Computed properties of La2CuGaAl6 (P4mm)

The starting structure is a guess, made by putting other elements into another crystal's structure, and relaxing or resizing it with learned potentials.

r2SCAN: meta-GGA DFT (our DFT code), gave the structure
PBEsol: plane-wave DFT (our DFT code), relaxed for itself
PET-OMat-S: machine-learned potential, relaxed for itself

Computing times, on virtual CPUs of a shared AMD EPYC server
Method | k-points | One run
r2SCAN (our DFT code) | 7×7×3 | 63 s on 1 CPU
PBEsol (our DFT code) | 7×7×3 | 22 s on 1 CPU
LAK (VASP) | 7×7×3 | not given
HISS (our DFT code) | 7×7×3 | 1.7 min on 4 CPUs
HSE06 (our DFT code) | 7×7×3 | 74 s on 4 CPUs
PET-OMat-S | n/a | under 1 s on 1 CPU
One run is the wall time to compute the 10-atom cell from scratch, at fixed geometry with those k-points, plus any analysis of its bands, orbitals and charges, which differs between methods.

The resistivity is only the part that phonons cause in a perfect, ordered crystal, by the Boltzmann equation with harmonic phonons and no thermal expansion. In tests, half of 74 compounds measured 1.1 to 2 times r2SCAN's value, or 1.2 to 2.1 times PBEsol's, in part from their defects. A quarter measured more, carbides often several times as much, and a few about a third less than was computed. The mean over directions is the inverse of the mean conductivity, and is near a polycrystal's value.

Method | Formation energy (eV/atom) | Volume per atom (Å³) | Resistivity from phonons at 300 K (mean over directions), in μΩ cm | Bulk modulus (GPa)
r2SCAN | −0.502 | 20.12 | 36.2 | n/a
PBEsol | −0.458 | 19.69 | 33.6 | 82
PET-OMat-S | −0.469 | 20.30 | n/a | 75

It has no band gap in r2SCAN. It has none in HISS or HSE06 either.

At 0 K, r2SCAN finds no imaginary vibration in a supercell of 180 atoms.

The crystal is tetragonal (P4mm). Its primitive cell in extended XYZ format, in Å:
10
Lattice="4.2938 0 0 0 4.2938 0 0 0 10.9105" pbc="T T T"
Al 0 0 6.509
Al 2.147 2.147 1.227
Al 2.147 0 2.807
Al 0 2.147 2.807
Al 2.147 0 8.116
Al 0 2.147 8.116
Cu 0 0 4.077
Ga 2.147 2.147 9.62
La 0 0 10.902
La 2.147 2.147 5.404